Relaxed structures: amorphous SiO2/HfO2 with an oxide layer of 75% Pm and 25% Ga

Each slab has the added oxide between SiO2 below and HfO2 above. Learned potentials melted, quenched and relaxed it. DFT then relaxed only its middle, for up to 12 steps.

A slab (Ga2Hf24O108Pm6Si24), relaxed in r2SCAN:
164
Lattice="10.5 0 0 0 10.5 0 0 0 29" pbc="T T F"
O 4.016 4.548 5.24
O 9.2 5.596 5.311
O 5.059 8.904 5.32
O 6.581 5.103 5.446
O 1.372 5.433 5.359
O 3.246 7.139 5.419
O 7.426 7.683 5.485
O 5.934 2.507 5.603
O 7.062 10.428 5.558
O 8.515 2.015 5.707
O 2.529 9.743 5.698
Si 2.9 5.617 5.827
O 0.161 3.307 5.879
Si 5.436 4.038 5.911
Si 7.759 6.128 5.894
O 0.315 0.647 6.009
Si 0.003 4.905 6.032
Si 3.629 8.592 5.991
Si 6.535 8.962 5.986
Si 7.073 1.446 6.137
Si 9.963 1.967 6.409
Si 1.467 10.311 6.782
O 5.168 4.098 7.526
O 2.956 5.472 7.452
O 7.894 6.068 7.505
O 0.84 8.974 7.501
O 10.377 5.223 7.631
O 3.792 8.636 7.627
O 6.391 8.9 7.625
O 7.075 1.338 7.755
O 2.117 0.875 7.856
O 9.82 1.981 8.029
O 5.305 6.587 7.986
O 4.625 1.343 8.335
Si 4.356 5.309 8.25
Si 5.158 8.145 8.368
Si 9.157 5.873 8.484
Si 10.395 8.824 8.861
Si 3.131 1.389 8.965
Si 6.117 1.546 9.018
O 9.654 7.378 8.967
O 9.372 10.116 9.008
Si 9.683 1.199 9.425
O 2.685 2.875 9.357
O 6.45 3.044 9.601
O 8.695 4.78 9.561
O 4.129 4.989 9.81
O 4.948 8.397 9.928
O 6.498 0.487 10.187
Si 7.857 3.566 10.223
O 0.872 8.98 10.187
O 2.987 0.36 10.274
O 0.523 1.088 10.321
O 8.739 2.196 10.328
Si 3.149 3.884 10.556
Si 1.478 10.379 10.819
O 1.934 4.68 11.207
O 6.221 6.762 11.448
Si 5.25 8.05 11.478
O 3.982 2.942 11.605
O 7.408 4.318 11.609
Si 6.934 0.172 11.768
O 5.786 9.473 12.107
Si 7.421 5.91 12.188
O 8.725 6.779 12.197
O 8.389 10.155 12.177
O 3.903 7.811 12.362
O 1.635 10.192 12.382
Pm 3.891 0.632 12.722
O 6.331 1.381 12.672
Pm 10.047 8.494 12.907
Ga 1.865 5.13 12.956
Pm 5.478 3.646 13.148
O 3.746 5.442 13.475
O 0.744 6.457 13.486
O 6.819 5.475 13.638
O 1.698 3.47 13.772
Si 3.993 7.027 13.842
O 5.419 7.45 14.43
O 4.496 2.162 14.453
O 8.361 8.472 14.736
O 3.51 10.238 14.762
O 2.879 7.444 14.934
Hf 7.211 6.939 15.12
O 0.542 8.99 15.068
Si 1.241 3.112 15.239
O 10.284 2.302 15.32
Pm 8.01 0.338 15.445
O 8.734 5.536 15.358
Ga 9.123 3.803 15.795
Pm 0.317 6.678 15.753
Hf 2.274 9.078 15.912
O 7.606 2.702 16.01
Hf 4.244 1.1 16.062
O 0.657 4.409 16.114
O 2.438 2.665 16.299
O 5.988 0.137 16.412
O 6.623 7.512 16.962
O 2.838 0.07 17.299
O 1.831 7.799 17.441
O 8.815 10.055 17.408
O 5.631 4.772 17.61
O 9.382 6.914 17.596
O 9.145 4.018 17.741
O 5.119 2.2 17.763
Hf 7.118 3.289 17.945
Hf 8.038 8.231 18.038
Hf 0.77 3.398 18.092
Hf 3.816 3.776 18.055
O 2.22 5.052 18.065
O 0.187 1.534 18.427
O 2.515 2.441 18.933
Pm 5.701 0.237 18.973
O 7.603 1.695 18.991
Hf 2.184 6.77 19.133
Hf 9.213 0.449 19.233
Hf 2.083 0.462 19.208
Hf 9.281 5.7 19.295
Hf 5.736 5.993 19.325
O 4.187 7.153 19.259
O 7.553 6.951 19.508
O 7.586 9.586 19.648
O 7.395 4.433 19.657
O 0.33 6.879 19.712
O 0.443 9.853 19.727
O 3.757 9.972 19.749
O 0.229 4.224 19.75
O 4.285 4.426 19.783
O 2.19 0.428 21.388
O 5.693 0.426 21.386
O 9.19 0.427 21.391
O 2.192 5.675 21.376
O 5.693 5.677 21.376
O 9.192 5.675 21.375
O 2.192 3.147 21.575
O 5.689 3.148 21.576
O 9.19 3.148 21.577
O 2.192 8.401 21.58
O 5.69 8.4 21.579
O 9.191 8.4 21.581
Hf 0.441 4.262 21.857
Hf 3.941 4.261 21.86
Hf 7.44 4.262 21.858
Hf 0.441 9.515 21.873
Hf 3.942 9.513 21.87
Hf 7.441 9.514 21.871
Hf 2.191 1.678 22.97
Hf 5.69 1.676 22.969
Hf 9.189 1.68 22.971
Hf 2.191 6.923 22.962
Hf 5.69 6.923 22.962
Hf 9.19 6.922 22.962
O 0.442 0.381 23.347
O 3.945 0.379 23.344
O 7.439 0.381 23.347
O 0.44 5.627 23.332
O 3.942 5.627 23.333
O 7.443 5.628 23.332
O 0.441 2.823 23.387
O 3.939 2.821 23.39
O 7.439 2.823 23.388
O 0.441 8.067 23.391
O 3.939 8.067 23.392
O 7.439 8.068 23.391

A slab (Ga2Hf24O108Pm6Si24), relaxed in r2SCAN:
164
Lattice="10.5 0 0 0 10.5 0 0 0 30" pbc="T T F"
O 4.233 2.712 5.549
O 6.726 3.791 5.479
O 1.91 1.123 5.938
O 9.252 4.657 5.975
O 4.84 5.424 6.143
Si 5.255 3.833 6.164
O 0.233 6.815 6.292
O 0.331 9.541 6.314
Si 3.357 1.663 6.465
Si 7.985 3.82 6.507
O 4.16 0.255 6.693
O 8.288 2.269 6.825
O 8.543 8.26 6.768
Si 10.364 5.351 6.93
Si 10.164 8.204 6.927
Si 1.011 0.326 7.04
O 1.026 4.237 7.073
O 6.202 9.382 7.167
O 4.175 7.852 7.299
Si 4.406 6.244 7.508
Si 4.647 9.438 7.546
O 10.489 1.35 7.745
O 2.946 2.609 7.746
O 5.408 3.419 7.761
Si 7.622 9.087 7.821
O 7.623 4.59 7.897
O 3.037 5.492 7.899
Si 8.918 1.454 8.064
Si 2.288 4.052 8.074
O 8.337 10.475 8.157
O 1.908 10.267 8.264
O 9.9 5.67 8.463
O 10.433 8.205 8.541
O 5.475 5.844 8.717
Si 6.268 4.406 8.75
O 4.267 9.809 9.087
O 7.386 8.302 9.206
O 8.599 2.178 9.461
Si 10.288 6.881 9.468
O 1.847 3.819 9.633
Si 2.818 10.38 9.588
O 2.715 1.38 10.137
O 6.587 3.792 10.232
O 1.132 6.525 10.322
O 9.156 7.086 10.607
Si 7.68 2.627 10.699
Si 7.826 8.032 10.714
Si 1.999 2.669 10.782
O 2.33 9.469 10.801
O 6.971 1.326 11.336
O 6.615 7.34 11.432
O 8.226 9.425 11.417
O 0.585 2.372 11.539
Si 1.813 6.614 11.786
O 3.348 7.266 11.758
O 3.052 3.126 11.909
O 8.606 3.282 11.865
Si 2.736 8.753 12.193
Si 7.742 0.194 12.278
O 9.217 0.855 12.64
Si 9.833 2.393 12.595
O 1.789 5.255 12.624
O 1.24 7.974 12.576
Pm 6.262 5.745 12.761
Si 2.904 4.158 13.146
O 4.382 4.748 13.421
O 3.18 9.684 13.371
O 6.773 10.38 13.509
O 10.009 2.805 14.105
O 7.884 5.144 14.223
Pm 0.412 9.478 14.312
O 6.531 7.255 14.541
O 2.554 3.462 14.554
Ga 7.133 9.056 14.843
O 8.913 9.185 14.899
Pm 4.136 0.542 15.178
O 5.327 2.517 15.151
Pm 7.606 3.021 15.186
Si 7.305 6.104 15.465
O 3.545 6.181 15.516
O 1.635 0.327 15.621
Hf 4.296 4.272 15.66
O 1.266 7.872 15.779
O 5.771 9.58 15.962
O 6.246 4.965 16.055
Pm 0.795 2.988 16.246
O 10.3 4.881 16.152
O 8.353 6.814 16.408
Si 2.607 7.069 16.448
O 8.754 1.955 16.635
Hf 10.288 6.593 17.026
O 3.424 8.374 17.067
O 3.177 3.74 17.166
O 3.553 0.603 17.371
Ga 5.296 8.649 17.505
Hf 1.861 9.863 17.483
O 1.827 6.193 17.552
O 0.223 0.303 18.112
O 6.053 7.189 18.161
O 0.719 8.396 18.441
Hf 9.118 1.472 18.498
O 0.075 2.882 18.512
O 5.568 9.944 18.825
O 5.114 2.695 18.878
O 9.946 6.13 18.87
Hf 3.585 4.121 19.154
O 3.895 6.127 19.188
Hf 3.995 0.844 19.333
O 2.376 10.049 19.529
O 8.58 10.14 19.581
O 8.009 2.373 19.796
O 2.691 2.312 19.858
Pm 1.781 6.841 19.901
O 7.258 5.033 20.039
Hf 5.725 6.5 20.007
Hf 0.124 9.753 20.005
O 1.908 4.664 20.056
Hf 0.801 3.019 20.373
Hf 6.356 3.051 20.421
O 7.541 7.729 20.406
Hf 6.728 9.564 20.444
Hf 8.861 6.168 20.462
O 10.463 1.148 20.791
O 4.911 4.533 20.842
O 5.414 1.043 20.872
O 10.273 7.965 20.898
O 5.088 8.212 20.892
O 10.001 4.539 20.985
O 1.104 2.849 22.526
O 6.354 2.851 22.525
O 1.102 6.339 22.527
O 6.353 6.341 22.527
O 1.1 9.84 22.523
O 6.35 9.845 22.522
O 3.827 2.841 22.726
O 9.075 2.843 22.72
O 3.824 6.339 22.726
O 9.074 6.342 22.723
O 3.822 9.837 22.72
O 9.073 9.843 22.714
Hf 4.936 1.089 23.007
Hf 10.188 1.093 23.006
Hf 4.941 4.591 23.013
Hf 10.191 4.592 23.01
Hf 4.936 8.089 23.009
Hf 10.187 8.092 23.006
Hf 2.352 2.839 24.113
Hf 7.602 2.841 24.11
Hf 2.35 6.337 24.115
Hf 7.602 6.342 24.112
Hf 2.349 9.835 24.11
Hf 7.601 9.841 24.105
O 1.054 1.093 24.479
O 3.494 1.084 24.533
O 6.305 1.095 24.479
O 8.746 1.089 24.53
O 1.057 4.591 24.488
O 3.5 4.587 24.539
O 6.308 4.594 24.489
O 8.75 4.59 24.533
O 1.054 8.088 24.482
O 3.495 8.089 24.537
O 6.306 8.096 24.48
O 8.746 8.095 24.531

A slab (Ga2Hf24O108Pm6Si24), relaxed in r2SCAN:
164
Lattice="10.5 0 0 0 10.5 0 0 0 30" pbc="T T F"
O 2.177 1.953 5.333
O 4.917 3.121 5.595
O 10.025 1.533 5.751
O 7.594 2.522 5.847
O 1.139 9.95 5.853
O 7.888 10.375 5.98
Si 1.027 1.058 6.111
Si 3.613 2.255 6.106
O 4.228 0.771 6.279
Si 8.544 1.323 6.395
Si 6.32 3.353 6.432
O 6.665 4.953 6.439
O 7.317 7.693 6.377
O 0.892 7.412 6.591
O 9.104 5.886 6.712
O 3.289 8.769 6.731
O 0.946 4.78 6.933
Si 1.653 8.799 6.9
Si 7.544 6.204 7.019
Si 7.343 9.203 6.98
Si 0.102 6.146 7.241
Si 4.272 9.977 7.249
O 3.107 3.1 7.406
O 5.803 9.532 7.372
O 1.308 1.248 7.716
O 6.145 2.661 7.91
Si 2.081 4.221 7.941
O 8.712 1.345 8.04
O 3.034 5.487 8.296
O 8.376 9.32 8.26
O 1.35 9.315 8.441
O 3.615 0.023 8.634
O 7.179 6.339 8.598
Si 2.012 0.276 8.828
O 10.498 6.438 8.821
Si 8.544 0.18 9.164
O 1.586 3.605 9.348
O 5.267 4.569 9.269
Si 6.092 3.253 9.389
Si 4.024 5.527 9.555
O 4.8 6.922 9.638
O 7.179 0.514 9.927
O 7.6 3.512 9.932
Si 6.409 6.95 9.913
O 9.719 10.39 10.178
O 1.593 0.78 10.317
O 5.369 2.287 10.475
Si 0.351 6.574 10.461
O 6.496 8.483 10.483
O 9.82 2.433 10.716
Si 0.09 1.011 10.95
Si 1.895 4.083 10.895
O 3.263 5.001 10.863
O 1.568 7.597 10.917
Si 6.328 1.165 11.106
O 0.682 5.137 11.129
Si 8.431 3.056 11.23
O 6.936 6.065 11.185
O 9.418 6.874 11.215
O 5.413 0.085 11.831
Si 5.658 8.941 11.833
O 2.009 2.9 11.934
O 4.197 8.251 11.867
O 7.503 1.905 12.049
Si 8.32 5.998 12.043
O 8.593 4.323 12.233
Si 2.577 8.003 12.217
O 10.49 0.684 12.501
O 2.116 9.339 12.959
O 6.659 8.777 13.091
O 2.566 6.713 13.202
Pm 2.163 1.085 13.252
O 8.208 6.355 13.592
Pm 8.803 10.386 13.928
O 5.848 5.344 14.505
O 1.296 2.748 14.822
Pm 7.876 4.187 14.784
O 3.801 0.42 14.891
O 8.848 1.962 14.884
Pm 6.545 7.466 14.927
Ga 2.668 6.756 14.966
O 0.428 0.143 15.073
O 0.194 5.224 15.222
O 5.657 2.898 15.515
O 2.881 4.87 15.457
O 8.73 8.57 15.517
Si 1.365 4.168 15.595
Ga 4.814 4.534 15.737
O 6.831 10.209 15.651
O 1.288 7.651 15.815
O 4.105 7.531 15.909
Hf 5.325 1.027 15.958
Hf 10.445 1.725 16.101
O 8.045 6.034 16.196
Pm 2.32 9.703 16.235
Hf 9.913 6.938 16.253
O 0.98 3.629 17.109
O 5.352 5.334 17.349
Hf 7.985 9.594 17.274
O 1.275 0.852 17.438
O 8.092 3.403 17.414
O 9.104 0.784 17.487
O 4.09 1.104 17.473
O 9.657 8.365 17.795
Hf 4.207 6.921 17.916
O 6.458 8.093 17.872
O 9.983 5.788 18.015
O 6.584 0.628 18.145
O 2.628 5.827 18.13
Pm 7.564 5.419 18.296
O 3.053 8.654 18.256
Hf 8.072 2.039 18.768
Hf 1.094 4.89 18.791
Hf 4.89 1.219 19.251
Hf 1.22 1.478 19.28
O 9.981 2.772 19.433
O 2.406 3.163 19.412
O 6.247 2.848 19.462
O 8.181 9.601 19.581
O 2.952 0.65 19.796
Hf 9.927 8.39 19.768
O 4.763 7.099 19.949
Hf 6.48 8.539 19.864
O 0.836 9.833 19.951
O 0.93 6.966 20.067
O 8.043 7.034 20.08
Hf 2.855 9.198 20.099
O 4.954 9.836 20.098
O 8.047 4.51 20.849
O 1.001 4.553 20.927
O 4.556 4.533 21.013
O 4.556 2.044 21.244
O 8.09 1.994 21.196
O 1.018 2.029 21.326
Hf 2.836 3.513 21.421
Hf 6.282 3.501 21.444
Hf 9.758 3.441 21.459
O 2.79 7.923 21.832
O 6.292 7.922 21.827
O 9.804 7.919 21.831
Hf 1.062 6.386 22.031
Hf 4.562 6.389 22.029
Hf 8.067 6.387 22.029
O 2.811 5.4 22.528
O 6.312 5.403 22.526
O 9.81 5.396 22.536
O 2.795 10.494 22.509
O 6.3 10.495 22.497
O 9.795 10.49 22.512
Hf 4.542 1.095 23.046
Hf 1.041 1.092 23.056
Hf 8.043 1.094 23.058
O 2.801 2.43 23.211
O 6.299 2.43 23.213
O 9.802 2.426 23.229
Hf 2.798 8.826 23.638
Hf 6.298 8.831 23.633
Hf 9.801 8.822 23.639
O 1.052 7.571 23.776
O 4.551 7.575 23.77
O 8.052 7.577 23.767
O 4.554 10.017 24.349
O 1.047 10.012 24.358
O 8.041 10.015 24.358

A slab (Ga2Hf24O108Pm6Si24), relaxed in r2SCAN:
164
Lattice="10.5 0 0 0 10.5 0 0 0 29" pbc="T T F"
O 4.544 0.043 5.241
O 7.251 0.693 5.157
O 0.292 7.362 5.188
O 1.915 9.595 5.312
O 9.718 9.804 5.273
O 3.735 7.748 5.382
O 5.562 2.706 5.631
O 0.119 4.393 5.605
Si 5.759 1.071 5.794
Si 0.486 8.895 5.757
Si 3.477 9.357 5.763
Si 8.717 0.44 5.889
O 9.642 1.796 5.887
O 4.323 5.068 5.887
Si 0.344 5.976 6.084
Si 3.5 6.407 6.344
Si 5.507 4.121 6.503
Si 10.071 3.192 6.6
O 6.832 5.11 6.634
O 1.92 6.02 6.562
O 9.479 6.137 7.014
O 5.866 0.78 7.39
O 8.721 3.647 7.364
O 0.529 8.757 7.391
O 3.595 9.379 7.391
O 8.28 10.356 7.36
Si 8.234 5.179 7.501
O 0.654 3.058 7.816
O 4.152 6.838 7.771
O 6.113 8.684 7.777
O 5.189 3.599 8.011
Si 6.819 10.139 8.043
Si 4.563 8.34 8.195
O 0.574 0.648 8.387
Si 0.458 9.596 8.763
O 7.716 5.717 8.975
Si 0.278 2.087 9.051
O 9.211 1.946 9.456
Si 5.499 3.274 9.596
O 7.074 10.473 9.566
O 1.697 8.973 9.679
O 4.382 8.953 9.655
O 9.692 9.435 9.759
Si 7.931 1.244 10.115
O 6.805 2.406 10.14
O 4.239 2.48 10.238
O 1.159 2.661 10.233
O 5.721 4.666 10.341
Si 6.846 5.832 10.396
Si 3.047 9.244 10.51
O 5.87 7.12 10.729
O 3.009 0.275 10.96
Si 9.274 9.493 11.347
O 8.435 0.484 11.498
Si 3.673 1.649 11.493
Si 1.336 3.5 11.623
O 1.94 4.951 11.589
O 7.88 5.672 11.612
O 3.409 8.135 11.696
O 8.428 8.181 11.657
Si 5.097 7.806 12.01
O 2.469 2.453 12.308
O 10.449 3.359 12.409
O 0.011 9.578 12.356
Si 8.576 6.805 12.598
O 5.82 9.104 12.596
O 4.532 1.343 12.805
O 10.098 6.445 12.89
Pm 1.776 6.734 12.963
Pm 6.797 1.118 13.319
O 4.984 6.784 13.281
Ga 2.668 1.263 13.94
Si 10.093 2.803 13.898
O 7.72 7.046 13.935
O 8.548 2.409 13.968
O 0.667 1.517 14.121
O 2.271 9.983 14.171
Hf 0.308 9.753 14.347
O 7.775 9.96 14.362
Hf 6.369 8.433 14.618
O 3.013 6.051 14.748
Si 4.643 5.941 14.759
O 5.46 4.59 14.881
O 0.834 7.94 14.969
O 0.054 3.821 15.072
O 4.831 9.726 15.222
O 3.233 1.88 15.548
O 6.429 1.555 15.561
O 5.211 7.108 15.806
O 9.917 0.082 15.907
Ga 4.733 0.887 16.039
Hf 8.015 0.168 16.339
Pm 0.181 5.788 16.276
Pm 2.904 8.593 16.271
Pm 6.955 3.755 16.488
O 7.286 8.614 16.464
Pm 0.996 2.05 16.618
O 8.553 2.044 17.188
O 1.806 10.357 17.217
O 8.556 5.279 17.311
O 1.763 6.936 17.438
O 1.173 4.239 17.591
O 5.66 5.34 17.72
O 5.104 0.547 17.753
Hf 6.746 7.141 17.821
O 8.399 10.253 18.278
O 1.411 1.919 18.812
O 8.528 7.395 18.811
O 5.801 8.339 18.928
O 6.976 3.353 19.019
O 3.115 8.816 18.957
Hf 8.43 1.803 19.175
Hf 1.684 10.448 19.224
O 3.543 3.493 19.307
Hf 1.942 7.225 19.332
Hf 8.747 5.128 19.373
O 0.466 8.678 19.449
Hf 5.084 10.116 19.438
O 9.728 3.352 19.476
Hf 1.563 3.76 19.454
Hf 5.203 4.493 19.473
Hf 9.075 9.103 19.683
O 0.148 5.85 19.893
O 10.131 0.548 19.986
O 6.843 0.662 20.039
O 6.889 5.83 19.99
O 3.389 5.988 19.983
O 3.413 0.612 20.055
O 1.651 4.602 21.618
O 5.15 4.6 21.616
O 8.648 4.602 21.619
O 5.149 9.849 21.617
O 1.652 9.852 21.615
O 8.648 9.852 21.614
O 1.651 1.879 21.811
O 5.149 1.876 21.811
O 8.649 1.878 21.81
O 1.649 7.127 21.809
O 5.149 7.124 21.811
O 8.649 7.127 21.81
Hf 3.399 0.761 22.102
Hf 6.899 0.761 22.101
Hf 10.399 0.764 22.098
Hf 3.398 6.011 22.099
Hf 6.898 6.011 22.102
Hf 10.398 6.012 22.102
Hf 1.651 3.347 23.202
Hf 5.15 3.346 23.2
Hf 8.65 3.347 23.201
Hf 1.65 8.597 23.198
Hf 5.15 8.595 23.2
Hf 8.65 8.597 23.198
O 3.4 2.197 23.628
O 6.9 2.197 23.627
O 10.399 2.199 23.626
O 3.4 4.638 23.573
O 6.897 4.638 23.574
O 10.399 4.64 23.574
O 3.398 7.447 23.624
O 6.9 7.447 23.627
O 10.399 7.45 23.625
O 3.399 9.888 23.574
O 6.9 9.888 23.573
O 10.399 9.89 23.567

A slab (Ga2Hf24O108Pm6Si24), relaxed in r2SCAN:
164
Lattice="10.5 0 0 0 10.5 0 0 0 29" pbc="T T F"
O 6.674 5.241 5.166
O 9.338 4.465 5.307
O 5.724 2.921 5.41
O 8.583 6.984 5.396
O 5.652 0.36 5.54
O 3.814 4.537 5.621
O 0.122 8.522 5.638
O 7.84 9.416 5.634
O 0.932 2.723 5.683
Si 8.158 5.497 5.796
O 5.369 8.294 5.786
O 1.144 0.239 5.881
Si 5.435 4.437 5.865
O 3.397 1.702 5.973
O 3.029 6.829 6.002
Si 9.041 8.372 6.052
Si 5.002 1.686 6.156
Si 6.322 9.556 6.2
Si 0.051 3.935 6.261
Si 1.845 1.586 6.383
O 1.177 5.092 6.483
O 2.973 9.179 6.527
Si 1.333 9.261 6.484
Si 2.759 5.348 6.584
Si 4.019 7.942 6.618
O 5.596 4.886 7.427
O 8.157 5.403 7.423
O 5.412 1.902 7.702
O 9.838 3.473 7.655
O 8.956 8.503 7.674
O 6.14 9.698 7.818
O 1.737 1.59 8.003
O 0.969 8.95 8.041
O 4.577 7.365 8.055
O 3.217 5.222 8.167
Si 8.679 4.283 8.474
Si 4.744 5.787 8.48
O 9.903 0.354 8.736
Si 9.995 9.21 8.686
O 7.448 3.324 8.932
Si 6.272 2.194 9.048
Si 0.688 1.247 9.218
Si 6.16 9.843 9.403
O 6.861 0.804 9.63
O 9.105 5.097 9.843
O 4.61 9.879 9.881
O 0.309 2.592 10.013
O 4.951 5.278 9.999
O 5.37 2.808 10.242
O 2.814 3.362 10.237
O 6.958 8.653 10.164
O 10.245 8.743 10.197
O 1.343 0.365 10.425
Si 4.236 3.905 10.698
O 2.445 8.671 10.894
Si 1.382 3.297 11.039
Si 1.009 9.406 11.014
O 0.922 4.846 11.073
Si 3.963 9.12 11.181
Si 9.902 5.315 11.297
O 4.84 7.79 11.442
Si 6.466 7.943 11.593
O 10.104 6.803 11.93
Pm 6.827 4.319 11.999
O 7.093 6.536 11.954
O 4.431 4.082 12.269
O 9.121 4.39 12.377
O 4.234 10.16 12.426
O 1.496 2.657 12.485
O 0.518 9.217 12.569
O 6.667 9.153 12.7
O 6.346 1.406 12.931
Si 0.555 7.599 12.986
Si 5.705 10.416 13.121
O 2.074 7.144 13.217
Pm 2.849 3.466 14.123
O 6.909 3.9 14.17
O 0.028 7.375 14.504
Pm 9.367 4.162 14.745
O 5.598 10.458 14.741
O 1.077 4.832 14.829
O 3.676 5.58 14.895
Hf 6.433 1.958 14.961
Hf 1.995 6.526 15.159
Pm 0.26 0.222 15.338
O 4.768 2.89 15.423
O 8.507 2.173 15.454
O 8.762 9.267 15.457
O 8.255 5.905 15.567
O 1.956 1.937 15.742
Pm 5.698 5.155 15.719
Ga 9.147 7.531 15.688
O 1.877 9.357 15.865
Pm 6.721 9.337 16.421
O 6.67 1.103 16.934
O 4.737 8.03 17.117
O 2.281 7.034 17.183
O 9.759 0.711 17.334
O 7.048 4.016 17.332
O 9.85 7.101 17.348
O 7.015 7.184 17.316
Hf 3.026 2.413 17.4
O 9.584 3.966 17.398
Hf 3.082 9.122 17.445
O 3.978 0.487 17.483
O 4.381 4.28 17.514
Hf 8.315 2.225 17.641
O 1.903 4.134 17.573
Hf 8.271 5.687 17.854
Ga 2.919 5.592 18.21
O 1.544 1.933 18.708
O 1.496 9.258 18.724
O 6.63 9.458 18.733
Hf 0.216 0.369 19.05
Hf 5.483 0.596 18.951
Hf 0.427 3.951 18.954
Hf 5.71 3.973 19.024
Hf 0.391 7.507 19.016
Hf 5.686 7.589 18.952
O 6.822 2.208 19.169
O 6.79 5.713 19.297
O 9.533 2.25 19.422
O 4.242 2.365 19.355
O 1.451 5.783 19.395
O 4.263 5.968 19.423
O 4.2 9.198 19.437
O 9.498 5.707 19.466
O 9.604 9.181 19.504
O 0.159 0.52 21.1
O 5.407 0.511 21.096
O 0.152 4.028 21.097
O 5.401 4.014 21.091
O 0.161 7.534 21.108
O 5.409 7.51 21.099
O 2.878 0.518 21.293
O 8.128 0.518 21.296
O 2.872 4.017 21.284
O 8.124 4.024 21.291
O 2.879 7.52 21.296
O 8.13 7.522 21.303
Hf 3.988 2.268 21.573
Hf 9.238 2.273 21.577
Hf 3.992 5.767 21.574
Hf 9.242 5.772 21.587
Hf 3.994 9.268 21.579
Hf 9.246 9.273 21.591
Hf 1.405 0.521 22.685
Hf 6.654 0.516 22.684
Hf 1.404 4.021 22.68
Hf 6.65 4.017 22.679
Hf 1.41 7.522 22.691
Hf 6.655 7.515 22.687
O 5.353 2.268 23.05
O 0.104 2.28 23.051
O 2.548 2.272 23.103
O 7.795 2.269 23.102
O 0.111 5.777 23.061
O 2.554 5.767 23.102
O 5.357 5.76 23.053
O 7.8 5.765 23.112
O 0.11 9.28 23.072
O 2.553 9.273 23.108
O 5.358 9.264 23.057
O 7.8 9.269 23.114

A slab (Ga2Hf24O108Pm6Si24), relaxed in r2SCAN:
164
Lattice="10.5 0 0 0 10.5 0 0 0 29" pbc="T T F"
O 9.456 5.36 5.176
O 6.75 5.894 5.198
O 4.896 7.964 5.172
O 4.37 0.25 5.472
O 0.571 7.324 5.472
O 1.628 4.806 5.558
O 4.18 5.397 5.63
O 2.514 9.02 5.574
Si 5.356 6.507 5.791
O 6.089 2.103 5.939
O 3.513 2.834 5.917
Si 0.357 5.767 5.911
Si 4.083 9.208 5.896
O 0.042 10.028 5.926
Si 8.049 5.33 6.003
Si 1.043 8.726 6.133
Si 3.06 4.377 6.231
Si 4.574 1.642 6.29
O 7.927 3.803 6.511
O 8.487 1.21 6.708
Si 7.349 2.369 6.92
Si 9.803 0.37 7.13
O 8.207 6.273 7.323
O 5.62 6.753 7.374
O 0.142 5.611 7.532
O 4.476 9.098 7.477
O 1.114 8.47 7.725
O 0.369 1.413 7.835
O 4.504 1.344 7.895
O 2.906 4.525 7.854
Si 4.758 7.742 8.311
O 9.441 9.755 8.259
Si 9.351 6.058 8.437
O 6.78 2.412 8.456
O 3.315 7.041 8.477
Si 0.017 8.71 8.883
Si 5.597 1.5 9.109
Si 3.191 5.498 9.062
O 9.754 7.387 9.353
Si 0.567 1.101 9.465
O 8.997 4.936 9.534
O 5.579 7.949 9.646
O 6.184 0.171 9.718
O 4.646 5.099 9.661
O 0.736 9.945 9.849
O 1.766 2.123 9.895
O 2.091 4.931 10.16
O 9.774 1.633 10.301
O 4.978 2.341 10.36
Si 1.899 3.455 10.841
O 6.922 5.827 10.816
Si 8.216 4.819 10.958
Si 5.344 5.579 11.018
Pm 6.736 9.126 11.097
O 7.85 3.223 11.169
Si 8.734 1.915 11.507
O 4.413 6.736 11.623
Si 4.703 2.896 11.827
O 8.141 0.458 11.893
O 3.091 3.137 11.894
O 0.66 3.46 11.871
O 5.297 4.381 12.13
O 8.999 5.332 12.224
O 8.824 8.465 12.553
O 4.936 9.103 12.637
Si 4.191 7.68 12.899
O 1.055 0.892 13.026
O 4.999 2.051 13.143
O 9.414 2.164 13.051
O 2.59 8.055 13.052
Si 0.562 2.469 13.165
Ga 9.227 6.795 13.231
Hf 9.687 10.185 13.264
Pm 3.56 0.285 13.663
O 0.468 6.471 13.731
O 4.72 6.832 14.183
Si 1.44 7.679 14.18
O 0.459 8.974 14.406
O 1.196 3.116 14.484
O 8.775 0.117 14.866
O 8.527 6.49 14.934
Pm 4.221 4.02 14.992
O 6.467 4.209 15.056
O 5.556 0.646 15.287
O 3.332 9.492 15.341
Pm 7.445 1.981 15.467
O 2.142 6.984 15.477
Hf 6.704 6.128 15.665
O 3.284 1.886 15.757
Hf 3.984 7.821 16.007
O 5.998 8.002 16.134
Pm 0.087 5.563 16.189
O 9.814 3.015 16.303
Si 4.624 1.186 16.481
Hf 1.309 2.417 16.527
O 4.573 5.651 16.487
Pm 9.723 9.473 16.712
O 2.14 4.385 16.887
O 5.483 2.511 16.985
O 0.895 0.515 17.12
O 0.243 7.499 17.366
O 7.323 6.234 17.512
O 8.102 1.295 17.605
O 4.279 0.219 17.685
O 7.788 9.135 17.93
O 4.121 7.677 18.028
O 9.607 4.891 18.208
Hf 3.365 5.474 18.219
Hf 9.287 2.913 18.297
Hf 6.188 7.948 18.253
O 0.799 2.597 18.485
Ga 5.754 2.96 18.815
O 7.444 3.712 18.961
O 4.401 4.12 18.994
O 10.012 9.593 19.086
Hf 7.725 0.106 19.32
Hf 0.88 0.633 19.291
Hf 0.686 7.8 19.272
O 2.116 9.328 19.345
Hf 8.018 5.615 19.371
O 2.226 6.502 19.54
Hf 3.95 10.136 19.541
O 5.915 9.433 19.584
O 6.104 1.447 19.783
O 6.332 6.685 19.805
O 2.743 1.257 19.867
O 9.431 1.481 19.852
O 9.49 6.903 19.921
O 0.811 0.17 21.51
O 4.321 0.17 21.511
O 7.812 0.168 21.514
O 0.811 5.42 21.51
O 4.318 5.421 21.512
O 7.812 5.417 21.514
O 0.811 2.693 21.703
O 4.314 2.695 21.704
O 7.811 2.693 21.71
O 0.813 7.945 21.702
O 4.316 7.945 21.706
O 7.814 7.944 21.708
Hf 2.563 1.581 21.994
Hf 6.062 1.578 21.999
Hf 9.561 1.578 21.997
Hf 2.564 6.831 21.994
Hf 6.064 6.828 21.998
Hf 9.562 6.829 21.995
Hf 0.812 4.165 23.092
Hf 4.313 4.164 23.094
Hf 7.812 4.164 23.097
Hf 0.815 9.415 23.092
Hf 4.317 9.415 23.095
Hf 7.815 9.414 23.097
O 2.564 0.207 23.462
O 6.064 0.205 23.473
O 9.563 0.207 23.469
O 2.561 3.017 23.518
O 6.06 3.014 23.524
O 9.563 3.016 23.521
O 2.562 5.457 23.464
O 6.062 5.455 23.471
O 9.561 5.457 23.468
O 2.564 8.267 23.519
O 6.065 8.264 23.523
O 9.566 8.266 23.52
